Relaxed structures from a DFT study of the ligand transfer F* + Hhfac → hfac* + HF, which hands hfac to the added Zr atom (originally bonded to 6 F) on β-ZrF4(100) with one added ZrF4 unit

They can include metastable forms and reference structures, such as a clean host or a free molecule. Learned potentials proposed many of the starting structures, and made any amorphous part.

A slab (C5F138H2O2Zr33), relaxed in r2SCAN+rVV10 with the first 54 atoms held:
180
Lattice="12.5928 0 0 3.1541 12.1914 0 0 0 30" pbc="T T F"
F 8.293 0.229 6.013
F 3.203 1.425 6
F 3.574 6.325 6.014
F 11.076 7.521 6
F 10.513 4.226 6.604
F 6.764 6.041 6.618
F 5.794 10.322 6.604
F 14.638 12.137 6.617
F 1.495 4.386 6.896
F 9.369 10.482 6.896
F 5.878 0.895 7.079
F 13.751 6.991 7.079
F 4.005 3.724 7.285
F 11.879 9.819 7.285
Zr 4.113 1.719 7.613
Zr 2.83 5.574 7.57
Zr 11.987 7.815 7.613
Zr 10.704 11.67 7.57
F 10.845 2.102 8.087
F 6.126 8.197 8.088
F 8.74 5.354 8.188
F 4.021 11.45 8.188
F 11.486 5.972 8.32
F 6.767 12.068 8.32
F 4.787 5.819 8.4
F 12.66 11.915 8.4
Zr 11.532 0.152 8.48
Zr 10.416 4.125 8.471
Zr 6.812 6.248 8.48
Zr 5.697 10.221 8.471
F 7.436 0.999 9.049
F 2.662 2.151 9
F 2.717 7.094 9.049
F 10.536 8.247 9.001
F 0.376 1.393 9.327
F 5.309 2.244 9.284
F 8.855 3.015 9.265
F 12.305 3.808 9.312
F 6.688 4.335 9.289
F 8.249 7.488 9.327
F 13.182 8.34 9.285
F 4.135 9.111 9.265
F 7.586 9.904 9.312
F 14.561 10.431 9.289
F 2.225 4.56 9.396
F 10.1 10.656 9.396
F 10.72 0.757 10.428
Zr 7.088 2.545 10.386
Zr 1.327 2.974 10.4
F 10.132 5.055 10.414
F 6.001 6.853 10.428
Zr 2.369 8.641 10.386
Zr 9.201 9.069 10.4
F 5.413 11.15 10.414
F 14.07 7.048 11.433
F 9.707 7.293 11.443
F 10.998 9.419 11.444
F 6.192 0.987 11.463
F 1.842 1.197 11.458
F 8.642 1.626 11.484
F 3.102 3.365 11.484
F 5.614 3.501 11.542
F 8.037 4.025 11.472
F 3.925 7.742 11.51
F 3.318 10.144 11.475
F 8.659 10.746 11.523
F 12.288 2.457 11.565
F 13.417 4.63 11.575
F 7.554 8.555 11.553
F 13.513 9.579 11.566
Zr 9.383 5.387 12.332
F 7.489 6.167 12.308
Zr 4.671 11.485 12.35
F 12.229 0.102 12.358
Zr 10.609 1.469 12.363
F 10.302 3.485 12.368
Zr 5.894 7.559 12.368
F 5.584 9.595 12.409
F 5.084 5.702 12.815
F 11.394 5.682 12.771
F 6.674 11.808 12.775
F 13.004 11.786 12.758
F 10.588 11.322 12.967
Zr 12.16 9.933 13.135
F 4.629 1.795 13.207
Zr 4.301 3.806 13.164
F 2.683 5.181 13.224
Zr 13.392 6.002 13.188
F 12.457 7.892 13.162
Zr 8.694 12.082 13.17
F 2.596 2.799 13.948
F 9.378 6.751 13.925
F 2.218 7.443 13.852
F 1.491 0.61 13.995
F 9.29 1.801 13.97
F 6.285 3.629 14.015
F 8.671 4.343 14.026
F 7.136 7.895 14.024
F 4.643 7.95 14.043
F 10.507 9.021 13.962
F 8.379 10.172 13.998
F 6.913 1.2 14.07
F 11.801 1.856 14.09
F 13.044 4.055 14.073
F 13.995 9.76 14.147
F 3.888 10.406 14.067
F 11.894 10.924 15.041
F 4.873 0.19 15.144
Zr 0.98 2.311 15.125
Zr 7.84 2.753 15.138
F 4.189 4.41 15.123
F 12.809 6.308 15.133
Zr 8.882 8.392 15.108
Zr 3.07 8.797 15.117
F 10.632 7.572 15.973
F 9.665 3.162 16.114
F 3.543 6.904 16.057
F 2.659 1.428 16.203
F 6.06 2.309 16.245
F 1.927 3.811 16.228
F 14.064 8.2 16.23
F 7.28 9.181 16.162
F 9.698 9.987 16.238
F 0.219 0.698 16.257
F 8.266 0.995 16.275
F 8.231 6.871 16.355
F 15.069 10.433 16.406
F 12.178 3.083 16.515
F 7.494 4.312 16.453
F 4.64 9.168 16.497
Zr 3.37 5.11 17.038
F 12.129 9.392 16.977
Zr 11.178 11.208 16.988
Zr 4.534 1.186 17.053
F 5.436 5.477 17.092
Zr 12.391 7.268 17.166
F 6.845 11.466 17.241
F 6.274 0.039 17.424
F 14.085 5.916 17.361
F 4.043 3.178 17.493
F 11.547 5.407 17.467
F 13.111 11.773 17.59
Zr 6.139 9.673 17.898
Zr 15.174 11.801 17.892
Zr 10.686 3.457 17.95
Zr 7.307 5.801 17.965
F 6.183 7.605 18.016
F 4.506 11.191 18.067
F 9.196 4.882 18.208
F 11.755 1.518 18.478
F 10.743 7.762 18.459
F 9.309 2.293 18.574
F 8.094 9.496 18.567
F 13.267 7.814 18.769
F 10.733 10.483 18.778
F 4.365 1.085 18.925
F 3.549 5.447 18.886
F 8.336 7.079 19.187
F 6.685 4.751 19.393
F 14.88 10.884 19.512
F 11.449 3.914 19.689
F 5.673 9.568 19.721
Zr 9.59 8.73 19.957
H 11.818 5.257 20.438
F 1.465 4.541 20.536
O 11.908 6.205 20.724
O 11.528 8.932 20.843
F 8.998 10.28 20.868
C 13.015 6.481 21.344
F 12.693 11.243 21.333
F 9.29 7.643 21.473
C 12.581 8.881 21.493
C 13.929 5.293 21.638
C 13.362 7.737 21.756
F 2.539 5.668 22.048
C 13.032 10.222 22.113
H 14.294 7.862 22.283
F 14.349 10.26 22.332
F 13.369 4.529 22.589
F 12.409 10.364 23.294

A slab (C5F138H2O2Zr33), relaxed in r2SCAN+rVV10 with the first 54 atoms held:
180
Lattice="12.5928 0 0 3.1541 12.1914 0 0 0 30" pbc="T T F"
F 8.293 0.229 6.013
F 3.203 1.425 6
F 3.574 6.325 6.014
F 11.076 7.521 6
F 10.513 4.226 6.604
F 6.764 6.041 6.618
F 5.794 10.322 6.604
F 14.638 12.137 6.617
F 1.495 4.386 6.896
F 9.369 10.482 6.896
F 5.878 0.895 7.079
F 13.751 6.991 7.079
F 4.005 3.724 7.285
F 11.879 9.819 7.285
Zr 4.113 1.719 7.613
Zr 2.83 5.574 7.57
Zr 11.987 7.815 7.613
Zr 10.704 11.67 7.57
F 10.845 2.102 8.087
F 6.126 8.197 8.088
F 8.74 5.354 8.188
F 4.021 11.45 8.188
F 11.486 5.972 8.32
F 6.767 12.068 8.32
F 4.787 5.819 8.4
F 12.66 11.915 8.4
Zr 11.532 0.152 8.48
Zr 10.416 4.125 8.471
Zr 6.812 6.248 8.48
Zr 5.697 10.221 8.471
F 7.436 0.999 9.049
F 2.662 2.151 9
F 2.717 7.094 9.049
F 10.536 8.247 9.001
F 0.376 1.393 9.327
F 5.309 2.244 9.284
F 8.855 3.015 9.265
F 12.305 3.808 9.312
F 6.688 4.335 9.289
F 8.249 7.488 9.327
F 13.182 8.34 9.285
F 4.135 9.111 9.265
F 7.586 9.904 9.312
F 14.561 10.431 9.289
F 2.225 4.56 9.396
F 10.1 10.656 9.396
F 10.72 0.757 10.428
Zr 7.088 2.545 10.386
Zr 1.327 2.974 10.4
F 10.132 5.055 10.414
F 6.001 6.853 10.428
Zr 2.369 8.641 10.386
Zr 9.201 9.069 10.4
F 5.413 11.15 10.414
F 14.076 7.053 11.438
F 9.708 7.296 11.444
F 11.002 9.425 11.439
F 6.193 0.981 11.46
F 1.84 1.194 11.457
F 8.64 1.628 11.482
F 3.099 3.36 11.489
F 5.612 3.496 11.543
F 8.034 4.033 11.467
F 3.928 7.744 11.511
F 3.318 10.142 11.476
F 8.664 10.743 11.527
F 12.289 2.456 11.565
F 13.414 4.633 11.569
F 7.553 8.557 11.557
F 13.513 9.583 11.562
Zr 9.384 5.388 12.33
F 7.49 6.175 12.32
F 12.227 0.098 12.357
Zr 10.609 1.469 12.361
F 10.3 3.485 12.365
Zr 5.892 7.559 12.372
F 5.582 9.594 12.416
Zr 4.669 11.485 12.351
F 5.083 5.701 12.809
F 11.393 5.682 12.767
F 6.674 11.806 12.775
F 13.001 11.785 12.758
F 10.588 11.318 12.986
Zr 12.164 9.929 13.129
F 4.626 1.793 13.202
Zr 4.3 3.807 13.169
F 2.683 5.18 13.215
Zr 13.391 5.998 13.189
F 12.461 7.894 13.158
Zr 8.693 12.083 13.167
F 9.381 6.75 13.928
F 2.218 7.433 13.873
F 10.502 9.017 13.945
F 1.491 0.611 13.992
F 9.288 1.799 13.961
F 2.608 2.801 13.969
F 6.273 3.631 14.016
F 8.662 4.344 14.012
F 4.636 7.943 14.05
F 7.128 7.905 14.043
F 8.368 10.171 14.002
F 6.911 1.207 14.058
F 11.799 1.853 14.085
F 13.051 4.048 14.064
F 14.002 9.758 14.144
F 3.885 10.403 14.075
F 4.879 0.191 15.144
Zr 0.974 2.307 15.128
Zr 7.843 2.755 15.131
F 4.186 4.441 15.127
F 12.799 6.302 15.12
Zr 8.887 8.395 15.101
Zr 3.067 8.797 15.129
F 11.913 10.899 15.054
F 10.634 7.608 15.983
F 9.635 3.164 16.102
F 3.541 6.931 16.107
F 2.653 1.418 16.207
F 6.075 2.299 16.245
F 1.922 3.803 16.239
F 14.038 8.206 16.229
F 7.337 9.178 16.236
F 9.71 10.011 16.21
F 0.21 0.692 16.251
F 8.275 0.974 16.251
F 8.241 6.86 16.343
F 7.455 4.334 16.418
F 15.066 10.415 16.439
F 12.168 3.085 16.492
F 4.666 9.186 16.484
Zr 4.536 1.186 17.045
F 12.127 9.402 17.041
Zr 11.183 11.21 16.977
Zr 3.348 5.104 17.051
F 5.404 5.489 17.157
Zr 12.389 7.259 17.181
F 6.844 11.47 17.237
F 14.071 5.926 17.339
F 6.286 0.048 17.426
F 11.512 5.422 17.402
F 4.054 3.166 17.466
F 13.098 11.766 17.626
Zr 7.309 5.801 17.941
Zr 6.121 9.691 17.915
Zr 15.169 11.817 17.906
Zr 10.693 3.47 17.959
F 6.212 7.63 18.02
F 4.507 11.204 18.054
F 9.176 4.883 18.175
F 11.762 1.536 18.463
F 10.7 7.768 18.476
F 9.303 2.297 18.565
F 8.088 9.643 18.7
F 13.188 7.753 18.823
F 10.615 10.442 18.755
F 4.386 1.077 18.922
F 3.465 5.325 18.914
F 8.337 7.048 19.175
F 6.746 4.735 19.4
F 11.42 3.952 19.648
F 14.917 11.01 19.581
F 5.599 9.566 19.715
Zr 9.603 8.772 19.917
F 12.712 5.967 21.055
O 10.286 7.115 21.067
F 8.104 8.676 21.189
F 10.548 9.792 21.189
C 10.399 5.987 21.588
H 7.8 7.239 21.6
F 7.544 2.995 21.735
O 7.333 6.379 21.828
C 9.383 5.073 21.896
C 8.024 5.304 21.95
C 11.846 5.64 22.005
F 5.866 4.321 22.082
H 9.702 4.078 22.171
F 12.004 4.356 22.325
C 7.142 4.109 22.352
F 12.121 6.375 23.098
F 7.271 3.916 23.679

A slab (C5F138H2O2Zr33), relaxed in r2SCAN+rVV10 with the first 54 atoms held:
180
Lattice="12.5928 0 0 3.1541 12.1914 0 0 0 30" pbc="T T F"
F 8.293 0.229 6.013
F 3.203 1.425 6
F 3.574 6.325 6.014
F 11.076 7.521 6
F 10.513 4.226 6.604
F 6.764 6.041 6.618
F 5.794 10.322 6.604
F 14.638 12.137 6.617
F 1.495 4.386 6.896
F 9.369 10.482 6.896
F 5.878 0.895 7.079
F 13.751 6.991 7.079
F 4.005 3.724 7.285
F 11.879 9.819 7.285
Zr 4.113 1.719 7.613
Zr 2.83 5.574 7.57
Zr 11.987 7.815 7.613
Zr 10.704 11.67 7.57
F 10.845 2.102 8.087
F 6.126 8.197 8.088
F 8.74 5.354 8.188
F 4.021 11.45 8.188
F 11.486 5.972 8.32
F 6.767 12.068 8.32
F 4.787 5.819 8.4
F 12.66 11.915 8.4
Zr 11.532 0.152 8.48
Zr 10.416 4.125 8.471
Zr 6.812 6.248 8.48
Zr 5.697 10.221 8.471
F 7.436 0.999 9.049
F 2.662 2.151 9
F 2.717 7.094 9.049
F 10.536 8.247 9.001
F 0.376 1.393 9.327
F 5.309 2.244 9.284
F 8.855 3.015 9.265
F 12.305 3.808 9.312
F 6.688 4.335 9.289
F 8.249 7.488 9.327
F 13.182 8.34 9.285
F 4.135 9.111 9.265
F 7.586 9.904 9.312
F 14.561 10.431 9.289
F 2.225 4.56 9.396
F 10.1 10.656 9.396
F 10.72 0.757 10.428
Zr 7.088 2.545 10.386
Zr 1.327 2.974 10.4
F 10.132 5.055 10.414
F 6.001 6.853 10.428
Zr 2.369 8.641 10.386
Zr 9.201 9.069 10.4
F 5.413 11.15 10.414
F 14.067 7.05 11.427
F 9.707 7.296 11.446
F 11.011 9.42 11.423
F 6.187 0.984 11.459
F 1.845 1.197 11.457
F 8.638 1.625 11.485
F 3.1 3.369 11.492
F 5.616 3.497 11.549
F 8.035 4.03 11.467
F 3.926 7.741 11.509
F 3.322 10.141 11.474
F 8.661 10.737 11.533
F 12.289 2.457 11.564
F 13.416 4.632 11.569
F 7.551 8.555 11.555
F 13.519 9.581 11.571
F 12.232 0.101 12.35
Zr 9.381 5.384 12.331
F 7.487 6.17 12.315
Zr 10.609 1.468 12.363
F 10.299 3.482 12.363
Zr 5.892 7.559 12.371
F 5.585 9.598 12.419
Zr 4.672 11.487 12.351
F 5.085 5.701 12.819
F 11.389 5.678 12.774
F 6.678 11.811 12.776
F 13.01 11.783 12.767
F 10.593 11.332 12.945
Zr 12.152 9.931 13.12
F 4.631 1.795 13.208
Zr 4.303 3.807 13.175
F 2.684 5.187 13.234
Zr 13.39 5.999 13.182
F 12.444 7.892 13.157
Zr 8.698 12.088 13.171
F 2.212 7.461 13.83
F 9.37 6.746 13.925
F 10.476 9.033 13.916
F 1.493 0.607 13.995
F 9.292 1.798 13.97
F 2.601 2.801 13.956
F 6.282 3.622 14.029
F 8.67 4.339 14.019
F 4.637 7.95 14.042
F 7.133 7.903 14.036
F 8.37 10.19 14.023
F 6.92 1.199 14.076
F 11.802 1.852 14.083
F 13.046 4.049 14.062
F 3.864 10.402 14.064
F 13.961 9.757 14.173
F 11.856 10.926 15.036
Zr 0.975 2.315 15.129
F 4.195 4.407 15.137
F 12.845 6.306 15.12
Zr 8.889 8.39 15.099
Zr 3.052 8.792 15.111
F 4.891 0.208 15.151
Zr 7.854 2.755 15.15
F 10.67 7.6 15.913
F 3.535 6.892 16.048
F 9.636 3.153 16.125
F 0.215 0.696 16.246
F 2.665 1.434 16.204
F 1.927 3.812 16.235
F 7.301 9.172 16.203
F 8.277 0.968 16.279
F 6.095 2.295 16.282
F 14.079 8.19 16.264
F 9.7 9.97 16.254
F 7.474 4.349 16.436
F 8.275 6.886 16.379
F 15.065 10.426 16.418
F 12.174 3.088 16.497
F 4.636 9.151 16.474
F 12.158 9.399 16.963
Zr 11.186 11.196 16.977
Zr 4.539 1.184 17.052
Zr 3.358 5.106 17.054
F 5.423 5.505 17.137
Zr 12.383 7.262 17.167
F 6.829 11.47 17.189
F 11.486 5.44 17.357
F 14.076 5.924 17.368
F 6.285 0.009 17.454
F 4.059 3.166 17.491
F 13.094 11.752 17.639
Zr 6.092 9.698 17.865
Zr 15.165 11.817 17.894
Zr 10.719 3.492 17.987
Zr 7.32 5.804 17.966
F 6.233 7.635 18.038
F 4.512 11.215 18.015
F 9.184 4.898 18.214
F 10.643 7.826 18.38
F 11.766 1.521 18.461
F 9.337 2.324 18.619
F 7.994 9.66 18.683
F 13.119 7.747 18.839
F 10.729 10.369 18.77
F 4.357 1.038 18.924
F 3.512 5.376 18.909
F 8.374 7.092 19.217
F 6.714 4.757 19.402
F 11.598 3.956 19.592
F 14.953 10.979 19.563
F 5.519 9.555 19.67
Zr 9.572 8.779 19.88
F 9.542 10.451 20.931
F 10.642 7.872 21.129
F 5.548 6.674 21.212
O 7.912 8.578 21.284
F 1.567 0.092 21.409
H 8.1 10.816 21.427
O 7.282 11.353 21.643
C 6.902 8.414 21.989
F 7.449 6.114 22.097
C 6.429 6.96 22.182
C 6.297 10.764 22.231
C 6.103 9.436 22.524
C 5.204 11.784 22.556
H 5.211 9.163 23.066
F 4.194 11.236 23.232
F 2.545 0.598 23.277
F 5.823 6.79 23.363

A slab (C5F137HO2Zr33), relaxed in r2SCAN+rVV10 with the first 54 atoms held:
178
Lattice="12.5928 0 0 3.1541 12.1914 0 0 0 30" pbc="T T F"
F 8.293 0.229 6.013
F 3.203 1.425 6
F 3.574 6.325 6.014
F 11.076 7.521 6
F 10.513 4.226 6.604
F 6.764 6.041 6.618
F 5.794 10.322 6.604
F 14.638 12.137 6.617
F 1.495 4.386 6.896
F 9.369 10.482 6.896
F 5.878 0.895 7.079
F 13.751 6.991 7.079
F 4.005 3.724 7.285
F 11.879 9.819 7.285
Zr 4.113 1.719 7.613
Zr 2.83 5.574 7.57
Zr 11.987 7.815 7.613
Zr 10.704 11.67 7.57
F 10.845 2.102 8.087
F 6.126 8.197 8.088
F 8.74 5.354 8.188
F 4.021 11.45 8.188
F 11.486 5.972 8.32
F 6.767 12.068 8.32
F 4.787 5.819 8.4
F 12.66 11.915 8.4
Zr 11.532 0.152 8.48
Zr 10.416 4.125 8.471
Zr 6.812 6.248 8.48
Zr 5.697 10.221 8.471
F 7.436 0.999 9.049
F 2.662 2.151 9
F 2.717 7.094 9.049
F 10.536 8.247 9.001
F 0.376 1.393 9.327
F 5.309 2.244 9.284
F 8.855 3.015 9.265
F 12.305 3.808 9.312
F 6.688 4.335 9.289
F 8.249 7.488 9.327
F 13.182 8.34 9.285
F 4.135 9.111 9.265
F 7.586 9.904 9.312
F 14.561 10.431 9.289
F 2.225 4.56 9.396
F 10.1 10.656 9.396
F 10.72 0.757 10.428
Zr 7.088 2.545 10.386
Zr 1.327 2.974 10.4
F 10.132 5.055 10.414
F 6.001 6.853 10.428
Zr 2.369 8.641 10.386
Zr 9.201 9.069 10.4
F 5.413 11.15 10.414
F 14.059 7.059 11.436
F 11.028 9.442 11.403
F 6.195 0.977 11.454
F 1.84 1.194 11.455
F 8.64 1.625 11.485
F 3.096 3.361 11.493
F 5.619 3.5 11.548
F 8.037 4.029 11.467
F 9.712 7.303 11.456
F 3.923 7.739 11.511
F 3.321 10.14 11.474
F 8.68 10.73 11.546
F 12.289 2.454 11.566
F 13.409 4.637 11.555
F 7.549 8.557 11.553
F 13.517 9.577 11.572
Zr 9.383 5.383 12.333
F 7.49 6.172 12.31
Zr 4.67 11.486 12.349
F 12.228 0.096 12.352
Zr 10.608 1.465 12.365
F 10.303 3.483 12.365
Zr 5.89 7.56 12.37
F 5.582 9.595 12.418
F 5.087 5.705 12.813
F 11.39 5.683 12.774
F 6.677 11.812 12.76
F 13.003 11.779 12.781
F 10.598 11.343 12.999
Zr 12.147 9.922 13.12
F 4.626 1.797 13.179
Zr 4.302 3.81 13.173
F 2.684 5.181 13.203
Zr 13.394 5.992 13.177
F 12.443 7.893 13.199
Zr 8.692 12.094 13.172
F 10.402 9.027 13.806
F 2.219 7.442 13.852
F 1.501 0.615 13.989
F 9.287 1.797 13.968
F 2.627 2.801 13.987
F 6.262 3.633 14.043
F 13.055 4.021 14.031
F 8.663 4.322 14.012
F 9.36 6.716 13.95
F 7.138 7.898 14.032
F 8.34 10.219 14.041
F 6.903 1.225 14.067
F 11.796 1.841 14.084
F 4.636 7.949 14.051
F 13.994 9.76 14.135
F 3.879 10.408 14.07
F 4.871 0.243 15.147
Zr 0.976 2.308 15.129
Zr 7.847 2.754 15.148
F 4.176 4.461 15.124
F 12.874 6.253 15.114
Zr 8.891 8.401 15.083
Zr 3.049 8.803 15.116
F 11.879 10.8 15.089
F 10.773 7.684 15.802
F 9.624 3.124 16.143
F 3.519 6.941 16.102
F 0.206 0.682 16.23
F 8.274 0.928 16.239
F 2.645 1.43 16.231
F 1.912 3.824 16.233
F 14.008 8.218 16.236
F 7.303 9.185 16.176
F 9.715 9.971 16.236
F 6.108 2.316 16.3
F 7.496 4.38 16.41
F 8.356 6.925 16.426
F 15.036 10.429 16.415
F 12.166 3.066 16.487
F 4.634 9.197 16.472
Zr 3.346 5.117 17.05
Zr 11.177 11.186 17.01
Zr 4.538 1.2 17.056
F 5.414 5.483 17.131
Zr 12.361 7.234 17.14
F 11.438 5.418 17.215
F 12.149 9.409 17.183
F 6.86 11.48 17.236
F 6.286 0.035 17.428
F 14.064 5.94 17.366
F 4.046 3.18 17.468
F 13.078 11.78 17.658
Zr 6.119 9.693 17.878
Zr 15.169 11.816 17.889
Zr 10.719 3.506 17.973
Zr 7.308 5.81 17.961
F 6.203 7.626 17.958
F 4.515 11.226 18.027
F 9.188 4.919 18.233
F 10.546 7.7 18.24
F 11.762 1.519 18.466
F 8.067 9.583 18.626
F 9.356 2.36 18.677
F 10.524 10.416 18.801
F 4.402 1.087 18.932
F 3.488 5.365 18.908
F 12.952 7.573 18.92
F 8.245 7.105 19.276
F 6.692 4.749 19.38
F 11.73 4.043 19.481
F 14.933 10.892 19.509
F 5.592 9.545 19.676
Zr 9.612 8.672 19.825
O 10.244 6.895 20.859
O 11.24 9.352 20.972
F 8.488 9.122 21.275
F 13.262 10.861 21.724
F 10.166 4.461 21.755
C 11.095 6.649 21.752
C 12 8.863 21.863
F 12.277 4.656 22.234
C 11.073 5.227 22.342
C 12.014 7.55 22.288
C 12.903 9.89 22.557
H 12.708 7.228 23.049
F 14.003 9.319 23.055
F 12.22 10.439 23.576
F 10.775 5.308 23.652
